Relaxed structures: BaSr2RhO5

Films of BaSr2RhO5 with (010) faces were cut to different thicknesses. Each has the bulk's composition, and bare surfaces. Indices refer to the conventional cell of the ordered crystal (Immm). The in-plane lattice was held at the bulk's, and all atoms relaxed.

BaSr2RhO5 (Immm), spin-polarized, relaxed in r2SCAN+D3(BJ)-ATM:
{"group": "Immm", "cell": {"a": 3.834, "b": 5.967, "c": 11.786}, "sites": [["Ba", "2a", 0, 0, 0], ["O", "2d", 0, 0.5, 0], ["O", "8l", 0, 0.236, 0.3728], ["Rh", "2c", 0, 0, 0.5], ["Sr", "4j", 0, 0.5, 0.213]]}

The (010) surface of BaSr2RhO5 (Immm), 5.9 Å film, spin-polarized, relaxed in r2SCAN:
18
Lattice="11.8165 0 0 0 3.8418 0 0 0 18.777" pbc="T T F"
O 1.483 1.921 6.893
O 10.333 1.921 6.893
Sr 2.339 0 7.876
Sr 9.477 0 7.876
Ba 5.908 1.921 7.964
Rh 0 1.921 8.147
O 0 0 8.424
O 4.46 0 9.025
O 7.357 0 9.025
O 1.448 1.921 9.752
O 10.368 1.921 9.752
O 5.908 1.921 10.353
Rh 5.908 0 10.63
Ba 0 0 10.813
Sr 3.569 1.921 10.901
Sr 8.248 1.921 10.901
O 4.425 0 11.884
O 7.391 0 11.884

The (010) surface of BaSr2RhO5 (Immm), 5.9 Å film, spin-polarized, relaxed in PBEsol:
18
Lattice="11.7478 0 0 0 3.7942 0 0 0 18.777" pbc="T T F"
O 1.465 1.897 6.907
O 10.283 1.897 6.907
Sr 2.328 0 7.874
Sr 9.42 0 7.874
Ba 5.874 1.897 7.953
Rh 0 1.897 8.194
O 0 0 8.448
O 4.434 0 9.006
O 7.314 0 9.006
O 1.44 1.897 9.771
O 10.308 1.897 9.771
O 5.874 1.897 10.329
Rh 5.874 0 10.583
Ba 0 0 10.824
Sr 3.546 1.897 10.903
Sr 8.202 1.897 10.903
O 4.409 0 11.87
O 7.339 0 11.87

The (010) surface of BaSr2RhO5 (Immm), 5.9 Å film, spin-polarized, relaxed in r2SCAN+D3(BJ)-ATM:
18
Lattice="11.7856 0 0 0 3.8337 0 0 0 18.777" pbc="T T F"
O 1.483 1.917 6.886
O 10.303 1.917 6.886
Sr 2.338 0 7.873
Sr 9.448 0 7.873
Ba 5.893 1.917 7.968
Rh 0 1.917 8.142
O 0 0 8.42
O 4.447 0 9.032
O 7.338 0 9.032
O 1.446 1.917 9.745
O 10.34 1.917 9.745
O 5.893 1.917 10.357
Rh 5.893 0 10.635
Ba 0 0 10.809
Sr 3.555 1.917 10.904
Sr 8.23 1.917 10.904
O 4.41 0 11.891
O 7.376 0 11.891

The (010) surface of BaSr2RhO5 (Immm), 8.9 Å film, spin-polarized, relaxed in r2SCAN:
27
Lattice="11.8165 0 0 0 3.8418 0 0 0 21.7446" pbc="T T F"
O 1.51 1.921 6.642
O 10.306 1.921 6.642
Sr 2.341 0 7.785
Sr 9.476 0 7.785
Rh 0 1.921 7.832
O 0 0 8.128
Ba 5.908 1.921 8.354
O 4.434 0 9.346
O 7.383 0 9.346
O 1.527 1.921 9.315
O 10.29 1.921 9.315
Ba 0 0 10.872
Rh 5.908 0 10.872
Sr 3.304 1.921 10.872
O 5.908 1.921 10.872
Sr 8.512 1.921 10.872
O 4.434 0 12.398
O 7.383 0 12.398
O 1.527 1.921 12.43
O 10.29 1.921 12.43
Ba 5.908 1.921 13.391
O 0 0 13.617
Rh 0 1.921 13.913
Sr 2.341 0 13.96
Sr 9.476 0 13.96
O 1.51 1.921 15.103
O 10.306 1.921 15.103

The (010) surface of BaSr2RhO5 (Immm), 8.9 Å film, spin-polarized, relaxed in PBEsol:
27
Lattice="11.7478 0 0 0 3.7942 0 0 0 21.7446" pbc="T T F"
O 1.5 1.897 6.675
O 10.247 1.897 6.675
Sr 2.339 0 7.775
Sr 9.409 0 7.775
Rh 0 1.897 7.906
O 0 0 8.147
Ba 5.874 1.897 8.371
O 1.519 1.897 9.341
O 10.228 1.897 9.341
O 4.411 0 9.361
O 7.336 0 9.361
Ba 0 0 10.872
Rh 5.874 0 10.872
Sr 3.284 1.897 10.872
O 5.874 1.897 10.872
Sr 8.463 1.897 10.872
O 4.411 0 12.384
O 7.336 0 12.384
O 1.519 1.897 12.404
O 10.228 1.897 12.404
Ba 5.874 1.897 13.373
O 0 0 13.598
Rh 0 1.897 13.839
Sr 2.339 0 13.97
Sr 9.409 0 13.97
O 1.5 1.897 15.07
O 10.247 1.897 15.07

The (010) surface of BaSr2RhO5 (Immm), 8.9 Å film, spin-polarized, relaxed in r2SCAN+D3(BJ)-ATM:
27
Lattice="11.7856 0 0 0 3.8337 0 0 0 21.7446" pbc="T T F"
O 1.51 1.917 6.647
O 10.275 1.917 6.647
Sr 2.34 0 7.791
Sr 9.446 0 7.791
Rh 0 1.917 7.837
O 0 0 8.133
Ba 5.893 1.917 8.352
O 4.421 0 9.348
O 7.364 0 9.348
O 1.524 1.917 9.319
O 10.262 1.917 9.319
Ba 0 0 10.872
Rh 5.893 0 10.872
Sr 3.296 1.917 10.872
O 5.893 1.917 10.872
Sr 8.49 1.917 10.872
O 4.421 0 12.396
O 7.364 0 12.396
O 1.524 1.917 12.426
O 10.262 1.917 12.426
Ba 5.893 1.917 13.393
O 0 0 13.612
Rh 0 1.917 13.908
Sr 2.34 0 13.954
Sr 9.446 0 13.954
O 1.51 1.917 15.098
O 10.275 1.917 15.098

The (010) surface of BaSr2RhO5 (Immm), 11.9 Å film, spin-polarized, relaxed in r2SCAN:
36
Lattice="11.8165 0 0 0 3.8418 0 0 0 24.7121" pbc="T T F"
O 1.496 1.921 6.702
O 10.321 1.921 6.702
Sr 2.35 0 7.817
Sr 9.466 0 7.817
Rh 0 1.921 7.907
O 0 0 8.179
Ba 5.908 1.921 8.194
O 4.421 0 9.213
O 7.396 0 9.213
O 1.484 1.921 9.392
O 10.333 1.921 9.392
O 5.908 1.921 10.617
Rh 5.908 0 10.782
Ba 0 0 10.895
Sr 3.378 1.921 10.861
Sr 8.439 1.921 10.861
O 4.388 0 12.169
O 7.428 0 12.169
O 1.52 1.921 12.543
O 10.297 1.921 12.543
Ba 5.908 1.921 13.817
Sr 2.53 0 13.851
Sr 9.286 0 13.851
Rh 0 1.921 13.93
O 0 0 14.095
O 4.424 0 15.32
O 7.392 0 15.32
O 1.487 1.921 15.5
O 10.329 1.921 15.5
Ba 0 0 16.519
O 5.908 1.921 16.533
Rh 5.908 0 16.805
Sr 3.558 1.921 16.895
Sr 8.259 1.921 16.895
O 4.412 0 18.01
O 7.404 0 18.01

The (010) surface of BaSr2RhO5 (Immm), 11.9 Å film, spin-polarized, relaxed in PBEsol:
36
Lattice="11.7478 0 0 0 3.7942 0 0 0 24.7121" pbc="T T F"
O 1.489 1.897 6.74
O 10.258 1.897 6.74
Sr 2.342 0 7.832
Sr 9.406 0 7.832
Rh 0 1.897 7.971
O 0 0 8.226
Ba 5.874 1.897 8.216
O 4.399 0 9.238
O 7.349 0 9.238
O 1.482 1.897 9.427
O 10.266 1.897 9.427
O 5.874 1.897 10.61
Rh 5.874 0 10.793
Ba 0 0 10.905
Sr 3.356 1.897 10.87
Sr 8.391 1.897 10.87
O 4.367 0 12.177
O 7.381 0 12.177
O 1.507 1.897 12.536
O 10.241 1.897 12.536
Sr 2.517 0 13.842
Sr 9.23 0 13.842
Ba 5.874 1.897 13.807
Rh 0 1.897 13.919
O 0 0 14.102
O 4.392 0 15.285
O 7.356 0 15.285
O 1.475 1.897 15.474
O 10.273 1.897 15.474
Ba 0 0 16.496
O 5.874 1.897 16.486
Rh 5.874 0 16.741
Sr 3.532 1.897 16.88
Sr 8.216 1.897 16.88
O 4.384 0 17.972
O 7.363 0 17.972

The (010) surface of BaSr2RhO5 (Immm), 11.9 Å film, spin-polarized, relaxed in r2SCAN+D3(BJ)-ATM:
36
Lattice="11.7856 0 0 0 3.8337 0 0 0 24.7121" pbc="T T F"
O 1.496 1.917 6.708
O 10.29 1.917 6.708
Sr 2.349 0 7.827
Sr 9.437 0 7.827
Rh 0 1.917 7.913
O 0 0 8.187
Ba 5.893 1.917 8.201
O 4.409 0 9.222
O 7.377 0 9.222
O 1.482 1.917 9.396
O 10.304 1.917 9.396
O 5.893 1.917 10.624
Rh 5.893 0 10.789
Ba 0 0 10.9
Sr 3.368 1.917 10.866
Sr 8.418 1.917 10.866
O 4.376 0 12.175
O 7.409 0 12.175
O 1.517 1.917 12.537
O 10.269 1.917 12.537
Sr 2.525 0 13.846
Sr 9.26 0 13.846
Ba 5.893 1.917 13.812
Rh 0 1.917 13.923
O 0 0 14.089
O 4.411 0 15.316
O 7.374 0 15.316
O 1.484 1.917 15.49
O 10.301 1.917 15.49
Ba 0 0 16.511
O 5.893 1.917 16.525
Rh 5.893 0 16.799
Sr 3.544 1.917 16.885
Sr 8.242 1.917 16.885
O 4.397 0 18.004
O 7.389 0 18.004
